Relaxed point defects in HgW7N28Si14 (P-6)

Each is one defect in a periodic cell, named by the atoms that it adds and removes. Nearby atoms may have rearranged, and its site needn't be the most stable one. Unless it was free, the lattice is the bulk crystal's, which may come from another functional.

N in place of one W atom (Hg3N85Si42W20, charge -3), loosely relaxed in r2SCAN+rVV10:
150
Lattice="0 0 13.0496 11.4785 6.6271 0 0 13.2543 0" pbc="T T T"
W 2.195 1.812 0.003
W 4.442 3.767 0.026
W 1.661 4.7 0.002
W 6.567 5.703 0.016
W 3.826 6.631 0.008
W 1.088 7.561 0.003
W 8.747 7.571 0.005
W 6.015 8.526 0.004
W 3.275 9.471 0.001
W 10.934 9.457 0.001
W 0.534 10.401 0.002
W 8.206 10.396 0.001
W 10.39 12.291 0.001
W 7.604 13.197 0.003
W 9.806 15.13 0.003
W 7.038 16.12 0.026
W 9.288 17.983 0.008
W 11.468 19.866 0.001
N 2.754 3.412 1.247
N 3.823 11.043 1.25
N 6.073 12.877 1.241
N 3.196 13.871 1.244
N 8.149 14.799 1.245
N 0.529 1.563 1.256
N 0.013 4.405 1.256
N 7.662 4.444 1.273
N 4.926 5.395 1.271
N 2.187 6.295 1.255
N 9.834 6.306 1.261
N 7.112 7.27 1.27
N 4.37 8.209 1.256
N 1.63 9.141 1.255
N 9.297 9.142 1.264
N 6.566 10.085 1.262
N 1.075 11.974 1.256
N 8.76 11.965 1.255
N 10.925 13.875 1.253
N 10.368 16.707 1.257
N 5.563 16.063 1.424
Si 6.009 12.945 2.917
Si 3.287 13.886 2.92
Si 0.556 1.562 2.985
Si 2.75 3.445 2.974
Si 0.007 4.406 2.984
Si 7.633 4.423 3.021
Si 4.937 5.361 3.016
Si 2.191 6.301 2.982
Si 9.839 6.307 2.99
Si 7.109 7.267 3
Si 4.374 8.215 2.983
Si 9.295 9.149 2.993
Si 1.636 9.153 2.982
Si 6.562 10.108 2.988
Si 3.829 11.059 2.968
Si 1.094 11.993 2.981
Si 8.736 11.983 2.984
Si 10.926 13.878 2.981
Si 8.171 14.823 2.972
Si 5.475 15.81 3.045
Si 10.372 16.717 2.985
N 1.098 3.147 3.482
N 3.28 5.039 3.477
N 0.548 5.991 3.484
N 8.204 6.006 3.502
N 5.466 6.96 3.492
N 2.73 7.885 3.478
N 10.386 7.885 3.49
N 7.658 8.84 3.504
N 4.918 9.786 3.488
N 2.184 10.724 3.485
N 9.847 10.725 3.492
N 7.112 11.67 3.511
N 4.375 12.625 3.469
N 1.632 13.559 3.509
N 9.29 13.566 3.471
N 6.557 14.51 3.512
N 3.822 15.455 3.52
N 11.473 15.456 3.487
N 8.735 16.4 3.486
N 10.924 18.291 3.486
N 6.029 4.16 3.652
Hg 3.828 6.612 6.521
Hg 0.014 13.245 6.516
Hg 7.688 13.247 6.505
N 6.021 4.137 9.495
N 7.117 11.652 9.521
N 1.619 13.551 9.522
N 3.819 15.444 9.542
N 1.1 3.142 9.572
N 3.281 5.035 9.584
N 0.546 5.987 9.569
N 8.198 5.994 9.563
N 5.465 6.946 9.575
N 2.729 7.881 9.576
N 10.382 7.878 9.561
N 7.657 8.825 9.551
N 4.918 9.775 9.559
N 2.178 10.717 9.56
N 9.848 10.717 9.558
N 4.37 12.611 9.563
N 9.285 13.562 9.583
N 6.552 14.499 9.55
N 11.469 15.452 9.566
N 8.73 16.397 9.574
N 10.916 18.286 9.566
Si 5.468 15.791 9.911
Si 0.55 1.556 10.066
Si 2.74 3.448 10.095
Si 0.005 4.402 10.071
Si 7.65 4.419 10.073
Si 4.921 5.368 10.078
Si 2.186 6.3 10.077
Si 9.837 6.303 10.068
Si 7.108 7.259 10.068
Si 4.371 8.209 10.076
Si 1.633 9.147 10.072
Si 9.294 9.142 10.062
Si 6.562 10.094 10.063
Si 3.824 11.043 10.075
Si 1.086 11.984 10.067
Si 8.738 11.974 10.067
Si 6.009 12.91 10.109
Si 3.268 13.859 10.107
Si 10.925 13.874 10.075
Si 8.181 14.818 10.096
Si 10.372 16.712 10.073
N 5.535 15.985 11.65
N 0.525 1.563 11.792
N 2.764 3.421 11.812
N 0.014 4.404 11.797
N 7.652 4.436 11.806
N 4.929 5.383 11.809
N 2.19 6.295 11.802
N 9.83 6.302 11.795
N 7.11 7.264 11.795
N 4.371 8.203 11.8
N 1.628 9.14 11.797
N 9.296 9.139 11.79
N 6.568 10.076 11.788
N 3.82 11.034 11.789
N 1.068 11.97 11.792
N 8.762 11.963 11.793
N 6.091 12.827 11.778
N 3.15 13.843 11.776
N 10.924 13.875 11.8
N 8.146 14.813 11.813
N 10.365 16.708 11.799
N 5.175 14.959 12.487
W 5.466 11.377 13.044
W 2.741 12.318 13.043

N in place of one W atom (Hg3N85Si42W20, charge -5), loosely relaxed in r2SCAN+rVV10:
150
Lattice="0 0 13.0496 11.4785 6.6271 0 0 13.2543 0" pbc="T T T"
W 6.581 5.705 0.028
W 3.838 6.639 0.021
W 1.1 7.561 0.002
W 8.76 7.582 0
W 6.031 8.54 0.006
W 7.602 13.276 0.01
W 9.837 15.137 0.005
W 9.297 17.993 0.006
W 4.467 3.818 0.065
W 7.132 16.101 0.067
N 0.578 1.569 1.215
N 2.757 3.424 1.242
N 1.071 11.973 1.247
N 3.148 13.811 1.24
N 0.021 4.404 1.251
N 7.706 4.469 1.296
N 4.95 5.424 1.313
N 2.192 6.299 1.261
N 9.852 6.319 1.255
N 7.129 7.284 1.276
N 4.388 8.216 1.266
N 1.638 9.141 1.255
N 9.318 9.155 1.25
N 6.574 10.106 1.262
N 3.824 11.024 1.253
N 8.755 11.986 1.257
N 6.042 12.916 1.258
N 10.944 13.87 1.257
N 8.224 14.818 1.277
N 10.386 16.719 1.262
N 5.671 16.033 1.408
Si 0.58 1.567 2.944
Si 6.012 12.959 2.914
Si 3.305 13.883 2.892
Si 2.765 3.447 2.954
Si 0.021 4.407 2.975
Si 7.648 4.432 3.025
Si 4.952 5.374 3.042
Si 2.204 6.304 2.982
Si 9.852 6.317 2.981
Si 7.127 7.279 3.004
Si 4.391 8.225 2.988
Si 1.647 9.158 2.976
Si 9.312 9.16 2.976
Si 6.576 10.125 2.984
Si 3.839 11.064 2.964
Si 1.105 12.004 2.968
Si 8.744 11.992 2.979
Si 10.939 13.879 2.979
Si 8.194 14.83 2.994
Si 5.505 15.802 3.019
Si 10.384 16.726 2.984
N 1.112 3.149 3.475
N 3.29 5.044 3.491
N 0.562 5.991 3.49
N 8.221 6.022 3.52
N 5.486 6.977 3.52
N 2.743 7.891 3.484
N 10.408 7.897 3.467
N 0.007 8.832 3.49
N 7.678 8.854 3.503
N 4.932 9.794 3.498
N 2.19 10.728 3.485
N 9.861 10.733 3.49
N 7.125 11.678 3.525
N 4.378 12.623 3.486
N 1.639 13.566 3.51
N 9.311 13.566 3.492
N 6.582 14.512 3.54
N 3.842 15.458 3.494
N 8.754 16.413 3.512
N 10.935 18.301 3.488
N 6.037 4.164 3.655
Hg 3.847 6.583 6.529
Hg 11.384 6.6 6.497
Hg 7.674 13.238 6.525
N 1.574 13.54 9.41
N 1.086 3.143 9.533
N 10.365 7.875 9.546
N 7.653 8.818 9.548
N 4.924 9.753 9.548
N 2.174 10.711 9.545
N 7.114 11.651 9.519
N 4.378 12.572 9.482
N 3.792 15.429 9.529
N 10.904 18.281 9.544
N 5.994 4.061 9.621
N 3.284 5.042 9.564
N 0.55 5.987 9.559
N 8.181 5.975 9.553
N 5.466 6.92 9.573
N 2.733 7.879 9.571
N 9.84 10.72 9.552
N 9.287 13.561 9.569
N 6.543 14.509 9.578
N 11.47 15.45 9.56
N 8.731 16.396 9.563
Si 0.548 1.549 10.024
Si 1.079 11.988 10.046
Si 3.248 13.816 10.011
Si 2.731 3.446 10.07
Si 0.002 4.401 10.061
Si 4.917 5.342 10.107
Si 2.191 6.298 10.078
Si 9.824 6.295 10.056
Si 7.106 7.247 10.073
Si 4.379 8.194 10.078
Si 1.634 9.146 10.073
Si 9.289 9.143 10.061
Si 6.562 10.097 10.064
Si 3.828 11.031 10.057
Si 8.728 11.98 10.073
Si 5.99 12.917 10.128
Si 10.923 13.872 10.074
Si 8.174 14.818 10.095
Si 5.411 15.72 10.115
Si 10.368 16.711 10.071
Si 7.637 17.647 10.095
N 3.055 13.67 11.63
N 0.557 1.561 11.756
N 2.748 3.499 11.771
N 0.017 4.411 11.783
N 7.653 4.426 11.81
N 4.938 5.395 11.825
N 2.199 6.303 11.801
N 9.831 6.31 11.781
N 7.118 7.267 11.797
N 4.387 8.197 11.8
N 1.636 9.135 11.793
N 9.304 9.149 11.785
N 6.571 10.097 11.785
N 3.829 11.002 11.772
N 1.044 11.95 11.77
N 8.748 11.989 11.794
N 6.032 12.907 11.782
N 10.939 13.871 11.796
N 8.2 14.834 11.802
N 10.375 16.715 11.792
N 5.355 15.731 11.868
N 4.45 15.108 12.753
W 2.291 1.793 12.955
W 1.664 4.711 13.044
W 3.287 9.461 13.048
W 10.962 9.458 13.033
W 0.537 10.401 13.045
W 8.208 10.418 13.047
W 5.453 11.405 13.044
W 2.743 12.27 13.018
W 10.388 12.293 13.047
W 0.003 13.246 13.031

N in place of one W atom (Hg3N85Si42W20, charge -7), loosely relaxed in r2SCAN+rVV10:
150
Lattice="0 0 13.0496 11.4785 6.6271 0 0 13.2543 0" pbc="T T T"
W 2.151 1.859 0
W 4.354 3.79 0
W 1.63 4.738 0
W 6.529 5.683 0
W 3.818 6.63 0.001
W 1.099 7.591 0.001
W 8.705 7.623 0.001
W 5.997 8.517 0.001
W 10.939 9.422 0.001
W 3.287 9.459 0.001
W 8.203 10.429 0.001
W 0.585 10.558 0.001
W 5.489 11.358 0.002
W 2.797 12.319 0
W 10.407 12.312 0.001
W 7.657 13.271 0.001
W 4.93 14.213 0.001
W 9.842 15.164 0
W 7.109 16.124 0.001
W 9.342 18.124 -0.001
N 0.555 1.603 1.264
N 2.724 3.478 1.261
N 0.003 4.426 1.266
N 7.626 4.437 1.273
N 4.895 5.365 1.267
N 2.184 6.317 1.263
N 7.033 7.267 1.273
N 4.366 8.199 1.268
N 1.657 9.151 1.273
N 9.278 9.192 1.266
N 6.564 10.097 1.262
N 3.893 11.009 1.271
N 8.755 12.014 1.255
N 6.028 12.945 1.258
N 3.317 13.904 1.264
N 10.936 13.897 1.259
N 8.199 14.848 1.256
N 5.466 15.795 1.257
N 10.365 16.677 1.285
N 9.536 6.439 1.374
N 1.411 11.906 1.376
Si 0.539 1.561 2.918
Si 2.711 3.466 2.979
Si 0.008 4.412 2.983
Si 7.647 4.437 3
Si 4.909 5.363 2.989
Si 2.181 6.314 2.983
Si 9.82 6.344 2.973
Si 7.118 7.235 2.993
Si 4.374 8.199 2.991
Si 9.302 9.144 2.974
Si 1.647 9.167 3
Si 6.563 10.085 2.979
Si 3.806 11.033 2.99
Si 1.126 12.007 2.975
Si 8.753 11.995 2.972
Si 6.005 12.936 2.974
Si 3.264 13.882 2.972
Si 10.938 13.906 2.978
Si 8.2 14.854 2.974
Si 5.452 15.785 2.974
Si 10.386 16.742 2.969
N 3.825 2.214 3.499
N 1.093 3.174 3.535
N 5.991 4.098 3.509
N 3.27 5.05 3.5
N 0.542 6.008 3.503
N 5.456 6.935 3.51
N 2.737 7.878 3.506
N 10.386 7.92 3.545
N 0.004 8.839 3.52
N 7.652 8.832 3.504
N 4.931 9.769 3.512
N 9.837 10.744 3.501
N 7.109 11.675 3.485
N 4.378 12.618 3.499
N 1.656 13.594 3.545
N 9.29 13.58 3.487
N 6.555 14.519 3.485
N 8.733 16.415 3.519
N 10.932 18.313 3.48
N 8.156 5.978 3.62
N 2.211 10.69 3.619
Hg 3.977 6.61 6.526
Hg 7.64 13.183 6.527
Hg 11.476 19.868 6.527
N 8.156 5.978 9.43
N 2.211 10.691 9.431
N 1.094 3.174 9.516
N 5.992 4.099 9.542
N 0.542 6.009 9.548
N 5.456 6.937 9.542
N 2.738 7.88 9.546
N 10.386 7.921 9.506
N 0.005 8.84 9.53
N 7.652 8.833 9.547
N 4.932 9.771 9.539
N 1.656 13.595 9.506
N 8.733 16.416 9.53
N 3.825 2.215 9.552
N 3.271 5.051 9.551
N 9.837 10.745 9.55
N 7.109 11.675 9.566
N 4.378 12.618 9.552
N 9.29 13.581 9.564
N 6.555 14.52 9.566
N 10.933 18.313 9.572
Si 7.647 4.437 10.05
Si 0.539 1.561 10.132
Si 2.711 3.466 10.071
Si 0.009 4.413 10.067
Si 4.909 5.363 10.062
Si 2.182 6.314 10.067
Si 9.821 6.345 10.076
Si 7.119 7.236 10.059
Si 4.374 8.2 10.06
Si 9.303 9.144 10.077
Si 1.647 9.168 10.05
Si 6.563 10.085 10.072
Si 3.806 11.033 10.061
Si 1.127 12.007 10.075
Si 8.753 11.996 10.079
Si 6.005 12.937 10.078
Si 3.264 13.882 10.079
Si 10.939 13.907 10.073
Si 8.2 14.855 10.077
Si 5.452 15.785 10.077
Si 10.387 16.742 10.082
N 9.53 6.441 11.674
N 1.416 11.905 11.673
N 0.555 1.603 11.786
N 2.725 3.478 11.789
N 0.002 4.426 11.785
N 7.626 4.437 11.778
N 4.895 5.365 11.784
N 2.184 6.318 11.788
N 7.033 7.268 11.778
N 4.366 8.199 11.783
N 1.657 9.152 11.779
N 9.278 9.192 11.786
N 6.564 10.098 11.79
N 3.894 11.009 11.781
N 8.755 12.014 11.796
N 6.028 12.945 11.793
N 3.318 13.904 11.786
N 10.936 13.897 11.792
N 8.199 14.847 11.795
N 5.466 15.795 11.794
N 10.364 16.674 11.765
N 11.083 18.745 13.043

N in place of one W atom (Hg3N85Si42W20, charge -2, atomic moments summing to 0.8 μB), loosely relaxed in r2SCAN+rVV10:
150
Lattice="0 0 13.0496 11.4785 6.6271 0 0 13.2543 0" pbc="T T T"
W 2.194 1.882 0
W 4.373 3.786 0
W 1.626 4.713 0
W 6.555 5.685 0
W 3.803 6.621 0
W 11.47 6.634 0
W 1.032 7.577 0
W 8.748 7.585 0
W 5.979 8.495 0
W 3.257 9.463 0
W 10.976 9.523 0
W 0.539 10.421 0
W 8.083 10.387 -0.001
W 5.43 11.353 0
N 9.699 11.686 0.002
W 2.72 12.306 0
W 7.589 13.314 0
W 4.903 14.201 0
W 9.84 15.128 0
W 7.108 16.107 0
W 9.29 17.992 0
N 8.727 11.994 1.132
N 2.165 6.309 1.247
N 9.292 9.178 1.242
N 10.943 13.945 1.246
N 0.552 1.576 1.25
N 2.753 3.451 1.26
N 0.113 4.314 1.285
N 7.65 4.43 1.257
N 4.917 5.365 1.254
N 9.833 6.322 1.255
N 7.105 7.258 1.255
N 4.352 8.199 1.257
N 1.63 9.163 1.258
N 6.5 10.068 1.258
N 3.808 11.043 1.262
N 1.086 11.999 1.257
N 5.976 12.943 1.258
N 3.278 13.878 1.263
N 8.192 14.857 1.255
N 5.464 15.78 1.256
N 10.382 16.738 1.257
Si 8.81 11.995 2.91
Si 10.953 13.894 2.919
Si 0.56 1.588 2.986
Si 2.738 3.462 2.992
Si 0.038 4.41 2.956
Si 4.918 5.363 2.98
Si 2.178 6.31 2.969
Si 9.843 6.317 2.984
Si 7.11 7.259 2.984
Si 4.367 8.205 2.986
Si 1.63 9.154 2.987
Si 9.304 9.161 2.967
Si 6.563 10.094 2.982
Si 3.825 11.045 2.993
Si 1.095 11.993 2.986
Si 6.023 12.942 2.979
Si 3.29 13.882 2.994
Si 8.21 14.833 2.974
Si 5.472 15.778 2.984
Si 10.394 16.721 2.985
Si 7.659 17.672 2.987
N 7.153 11.679 3.399
N 9.303 13.566 3.441
N 1.12 3.136 3.543
N 6.017 4.104 3.486
N 3.283 5.048 3.476
N 0.553 5.997 3.485
N 8.203 6 3.489
N 5.469 6.945 3.478
N 2.732 7.891 3.479
N 10.39 7.897 3.473
N 0.005 8.849 3.52
N 7.66 8.839 3.48
N 4.924 9.785 3.495
N 2.188 10.735 3.494
N 9.859 10.733 3.457
N 4.386 12.616 3.5
N 1.648 13.567 3.483
N 6.567 14.516 3.481
N 3.841 15.455 3.497
N 8.749 16.411 3.49
N 10.933 18.31 3.484
Hg 0 0.016 6.525
Hg 3.813 6.622 6.525
Hg 7.678 13.186 6.524
N 1.12 3.137 9.506
N 0.005 8.85 9.529
N 4.386 12.617 9.549
N 6.017 4.105 9.563
N 3.283 5.049 9.574
N 0.553 5.998 9.565
N 8.203 6 9.561
N 5.469 6.946 9.571
N 2.732 7.892 9.57
N 10.39 7.898 9.576
N 7.66 8.839 9.569
N 4.924 9.786 9.554
N 2.188 10.736 9.555
N 9.859 10.733 9.592
N 7.152 11.68 9.648
N 1.648 13.568 9.566
N 9.303 13.566 9.608
N 6.567 14.517 9.567
N 3.841 15.456 9.553
N 8.749 16.412 9.56
N 10.933 18.311 9.566
Si 0.561 1.589 10.063
Si 2.738 3.462 10.058
Si 0.038 4.411 10.093
Si 4.918 5.364 10.069
Si 2.178 6.311 10.081
Si 9.844 6.317 10.066
Si 7.11 7.26 10.065
Si 4.367 8.206 10.064
Si 1.63 9.155 10.062
Si 9.304 9.162 10.082
Si 6.563 10.095 10.066
Si 3.825 11.046 10.056
Si 1.095 11.994 10.063
Si 8.809 11.996 10.138
Si 6.023 12.942 10.07
Si 3.29 13.883 10.055
Si 10.953 13.894 10.13
Si 8.21 14.834 10.075
Si 5.472 15.779 10.065
Si 10.394 16.722 10.065
Si 7.659 17.673 10.063
N 0.552 1.577 11.799
N 2.753 3.451 11.79
N 0.113 4.314 11.765
N 7.65 4.43 11.792
N 4.917 5.366 11.796
N 2.165 6.31 11.803
N 9.833 6.322 11.794
N 7.105 7.258 11.794
N 4.352 8.199 11.792
N 1.63 9.164 11.791
N 9.292 9.178 11.807
N 6.5 10.069 11.791
N 3.808 11.043 11.788
N 1.086 12 11.792
N 5.976 12.943 11.791
N 3.278 13.878 11.787
N 10.943 13.946 11.803
N 8.192 14.857 11.795
N 5.464 15.78 11.794
N 10.382 16.739 11.793
N 8.725 11.994 11.916

N in place of one W atom (Hg3N85Si42W20, charge -4, atomic moments summing to 0.8 μB), loosely relaxed in r2SCAN+rVV10:
150
Lattice="0 0 13.0496 11.4785 6.6271 0 0 13.2543 0" pbc="T T T"
W 4.446 3.806 0.041
W 1.662 4.709 -0.001
W 6.577 5.702 0.021
W 3.838 6.631 0.012
W 1.1 7.56 0.003
W 8.755 7.577 0.002
W 6.023 8.534 0.004
W 8.206 10.416 -0.001
W 10.391 12.294 0
W 7.616 13.268 0.007
W 9.843 15.134 0.005
W 7.142 16.108 0.046
W 9.292 17.992 0.006
N 0.553 1.567 1.235
N 2.761 3.418 1.245
N 3.827 11.033 1.249
N 3.163 13.848 1.237
N 0.019 4.405 1.254
N 7.688 4.459 1.295
N 4.942 5.406 1.289
N 2.195 6.297 1.258
N 9.841 6.314 1.261
N 7.123 7.278 1.272
N 4.381 8.211 1.26
N 1.639 9.143 1.254
N 9.306 9.152 1.256
N 6.569 10.104 1.258
N 1.068 11.975 1.254
N 8.758 11.984 1.258
N 6.049 12.914 1.251
N 10.946 13.871 1.258
N 8.223 14.819 1.271
N 10.386 16.719 1.261
N 5.597 15.995 1.358
Si 6.013 12.955 2.908
Si 3.298 13.883 2.903
Si 0.569 1.565 2.967
Si 2.76 3.446 2.966
Si 0.016 4.408 2.98
Si 7.652 4.43 3.025
Si 4.947 5.367 3.021
Si 2.201 6.303 2.981
Si 9.847 6.315 2.988
Si 7.121 7.274 3
Si 4.386 8.22 2.983
Si 1.646 9.156 2.976
Si 9.304 9.158 2.982
Si 6.571 10.122 2.981
Si 3.837 11.061 2.963
Si 1.1 11.998 2.976
Si 8.742 11.99 2.981
Si 10.938 13.878 2.982
Si 8.196 14.829 2.988
Si 5.488 15.791 2.99
Si 10.384 16.723 2.984
N 1.108 3.148 3.478
N 3.29 5.041 3.481
N 0.561 5.99 3.49
N 8.215 6.018 3.519
N 5.478 6.965 3.504
N 2.74 7.888 3.48
N 10.399 7.895 3.475
N 0.006 8.831 3.489
N 7.668 8.849 3.499
N 4.928 9.79 3.491
N 2.189 10.727 3.484
N 9.857 10.729 3.491
N 7.121 11.676 3.518
N 4.376 12.624 3.474
N 1.637 13.563 3.508
N 9.308 13.565 3.49
N 6.576 14.517 3.511
N 3.836 15.456 3.497
N 8.753 16.411 3.507
N 10.931 18.299 3.49
N 6.033 4.145 3.609
Hg 3.84 6.592 6.531
Hg 11.337 6.598 6.505
Hg 7.669 13.264 6.52
N 7.115 11.653 9.52
N 4.37 12.594 9.526
N 1.594 13.543 9.468
N 10.908 18.282 9.55
N 1.094 3.14 9.554
N 6.005 4.077 9.592
N 3.285 5.034 9.576
N 0.552 5.984 9.561
N 8.187 5.983 9.553
N 5.466 6.927 9.573
N 2.733 7.878 9.573
N 10.371 7.877 9.554
N 7.653 8.821 9.553
N 4.921 9.763 9.553
N 2.176 10.713 9.552
N 9.845 10.718 9.555
N 9.293 13.559 9.571
N 6.558 14.505 9.57
N 3.811 15.434 9.553
N 11.473 15.45 9.563
N 8.736 16.397 9.562
Si 0.544 1.552 10.048
Si 2.736 3.445 10.085
Si 0.003 4.401 10.065
Si 4.922 5.349 10.095
Si 2.191 6.297 10.077
Si 9.827 6.298 10.059
Si 7.107 7.251 10.071
Si 4.377 8.199 10.076
Si 1.636 9.145 10.074
Si 9.289 9.144 10.064
Si 6.563 10.099 10.067
Si 3.827 11.037 10.068
Si 1.077 11.981 10.053
Si 8.733 11.978 10.072
Si 6.003 12.917 10.127
Si 3.253 13.837 10.051
Si 10.928 13.871 10.075
Si 8.189 14.818 10.093
Si 5.446 15.737 10.063
Si 10.372 16.711 10.073
Si 7.648 17.656 10.084
N 3.069 13.762 11.701
N 0.535 1.563 11.777
N 2.752 3.46 11.794
N 0.017 4.408 11.789
N 7.657 4.43 11.801
N 4.938 5.385 11.815
N 2.198 6.298 11.801
N 9.828 6.307 11.784
N 7.116 7.266 11.795
N 4.381 8.2 11.798
N 1.636 9.138 11.795
N 9.298 9.148 11.788
N 6.568 10.096 11.789
N 3.827 11.02 11.781
N 1.051 11.962 11.776
N 8.754 11.984 11.793
N 6.051 12.901 11.779
N 10.943 13.871 11.796
N 8.211 14.833 11.803
N 5.441 15.788 11.818
N 10.377 16.717 11.795
N 4.618 15.006 12.639
W 2.222 1.811 13.022
W 3.285 9.468 13.048
W 10.944 9.459 13.04
W 0.538 10.403 13.048
W 5.46 11.41 13.043
W 2.729 12.287 13.029
W 11.467 19.871 13.04

N in place of one W atom (Hg3N85Si42W20, charge -6, atomic moments summing to 0.8 μB), loosely relaxed in r2SCAN+rVV10:
150
Lattice="0 0 13.0496 11.4785 6.6271 0 0 13.2543 0" pbc="T T T"
W 2.151 1.883 0
W 4.357 3.786 0.001
W 1.634 4.74 0.001
W 6.532 5.679 0.001
W 3.818 6.628 0.001
W 1.098 7.593 0.001
W 8.705 7.597 0
W 5.99 8.523 0.001
W 10.962 9.438 0
W 3.288 9.459 0.001
W 8.21 10.427 0.001
W 0.584 10.54 -0.001
W 5.496 11.355 0.001
W 2.782 12.308 0.001
W 10.395 12.313 0.001
W 7.657 13.268 0.001
W 4.924 14.217 0.001
W 9.84 15.156 0.001
W 7.108 16.118 0.001
W 9.33 18.108 -0.001
N 0.562 1.623 1.25
N 2.731 3.486 1.263
N 0.003 4.436 1.264
N 7.626 4.43 1.273
N 4.899 5.363 1.265
N 2.183 6.317 1.262
N 7.034 7.269 1.263
N 4.364 8.199 1.267
N 1.657 9.15 1.273
N 9.291 9.177 1.256
N 6.57 10.097 1.261
N 3.893 11.014 1.263
N 8.752 12.01 1.258
N 6.025 12.946 1.257
N 3.303 13.9 1.257
N 10.936 13.894 1.259
N 8.197 14.844 1.257
N 5.466 15.793 1.258
N 10.363 16.675 1.278
N 9.53 6.436 1.363
N 1.412 11.902 1.365
Si 0.543 1.572 2.921
Si 2.716 3.468 2.983
Si 0.006 4.417 2.985
Si 7.647 4.433 3.003
Si 4.911 5.363 2.99
Si 2.182 6.315 2.986
Si 9.813 6.341 2.974
Si 7.118 7.239 2.988
Si 4.374 8.201 2.991
Si 9.304 9.143 2.969
Si 1.646 9.165 3.003
Si 6.563 10.087 2.981
Si 3.807 11.036 2.987
Si 1.131 12.001 2.974
Si 8.751 11.995 2.977
Si 6.006 12.938 2.976
Si 3.263 13.882 2.969
Si 10.937 13.906 2.98
Si 8.201 14.852 2.977
Si 5.453 15.784 2.978
Si 10.386 16.74 2.965
N 3.823 2.212 3.495
N 1.093 3.174 3.525
N 5.993 4.099 3.508
N 3.272 5.052 3.501
N 0.543 6.008 3.502
N 5.459 6.937 3.503
N 2.738 7.88 3.505
N 10.391 7.914 3.527
N 0.003 8.841 3.517
N 7.655 8.832 3.495
N 4.929 9.773 3.506
N 9.837 10.741 3.495
N 7.107 11.675 3.485
N 4.375 12.62 3.493
N 1.648 13.594 3.529
N 9.29 13.579 3.487
N 6.555 14.519 3.485
N 8.736 16.416 3.516
N 10.935 18.318 3.457
N 8.159 5.98 3.609
N 2.209 10.694 3.611
Hg 3.954 6.614 6.526
Hg 7.639 13.193 6.526
Hg 11.473 19.852 6.525
N 8.159 5.981 9.441
N 2.21 10.695 9.441
N 1.094 3.175 9.525
N 5.993 4.1 9.543
N 0.543 6.009 9.549
N 5.459 6.938 9.548
N 2.738 7.881 9.546
N 10.392 7.915 9.524
N 0.004 8.842 9.533
N 4.93 9.774 9.546
N 1.649 13.595 9.522
N 8.736 16.416 9.534
N 3.824 2.214 9.555
N 3.272 5.053 9.55
N 7.655 8.833 9.556
N 9.837 10.742 9.556
N 7.108 11.676 9.567
N 4.375 12.621 9.558
N 9.29 13.58 9.564
N 6.555 14.52 9.566
N 10.936 18.319 9.594
Si 7.647 4.434 10.047
Si 1.647 9.166 10.049
Si 0.544 1.573 10.129
Si 2.717 3.469 10.068
Si 0.007 4.418 10.066
Si 4.911 5.364 10.061
Si 2.183 6.316 10.066
Si 9.813 6.342 10.076
Si 7.119 7.24 10.063
Si 4.374 8.201 10.06
Si 9.305 9.144 10.082
Si 6.563 10.088 10.071
Si 3.808 11.037 10.064
Si 1.131 12.002 10.076
Si 8.751 11.996 10.075
Si 6.006 12.939 10.075
Si 3.263 13.884 10.082
Si 10.937 13.907 10.071
Si 8.201 14.852 10.074
Si 5.454 15.785 10.073
Si 10.386 16.74 10.085
N 9.527 6.437 11.686
N 1.414 11.903 11.685
N 0.562 1.624 11.8
N 2.731 3.486 11.788
N 0.003 4.437 11.787
N 7.626 4.431 11.777
N 4.899 5.363 11.786
N 2.183 6.318 11.789
N 7.033 7.27 11.788
N 4.363 8.199 11.784
N 1.657 9.15 11.778
N 9.291 9.178 11.795
N 6.57 10.097 11.791
N 3.893 11.014 11.789
N 8.752 12.01 11.794
N 6.025 12.946 11.794
N 3.303 13.901 11.794
N 10.936 13.895 11.792
N 8.197 14.844 11.794
N 5.466 15.793 11.793
N 10.362 16.673 11.772
N 11.078 18.734 13.044
